Relaxed structures: P3121 Te(10-10) on Pnma GeSe(100)

2 cells of Te(10-10) on 3 of GeSe(100), with [1-210] along [001]; the film is strained by +2.3% and −4.6% in the plane and +2.7% along its normal. The learned potential PET-MAD placed the film on the substrate, for up to three pairs of terminations. DFT then relaxed up to 6 Å on each side of the interface, with the rest of the substrate held and the rest of the film rigid, and the same atoms of each slab alone.

The strained slab of P3121 Te(10-10) alone (Te36), relaxed in r2SCAN+rVV10:
36
Lattice="0 4.5711 0 -11.3563 0 0 0 0 35.84" pbc="T T F"
Te -6.478 2.96 6.899
Te -0.799 2.961 6.9
Te -8.414 1.218 7.885
Te -2.735 1.219 7.885
Te -10.299 3.021 8.976
Te -4.621 3.021 8.974
Te -6.587 0.741 10.915
Te -0.909 0.741 10.915
Te -8.501 3.511 11.966
Te -2.823 3.511 11.966
Te -10.387 0.762 13.027
Te -4.709 0.762 13.027
Te -6.603 3.052 14.876
Te -0.924 3.052 14.876
Te -8.501 1.225 15.94
Te -2.823 1.225 15.94
Te -10.387 3.047 17.001
Te -4.709 3.047 17.001
Te -6.603 0.766 18.85
Te -0.924 0.766 18.85
Te -8.501 3.511 19.913
Te -2.823 3.511 19.913
Te -10.387 0.762 20.975
Te -4.709 0.762 20.975
Te -6.603 3.052 22.823
Te -0.924 3.052 22.823
Te -8.501 1.225 23.887
Te -2.823 1.225 23.887
Te -10.408 3.038 24.937
Te -4.729 3.038 24.937
Te -6.716 0.747 26.875
Te -1.038 0.747 26.875
Te -8.603 3.526 28.027
Te -2.925 3.526 28.027
Te -10.543 0.684 28.98
Te -4.865 0.684 28.98
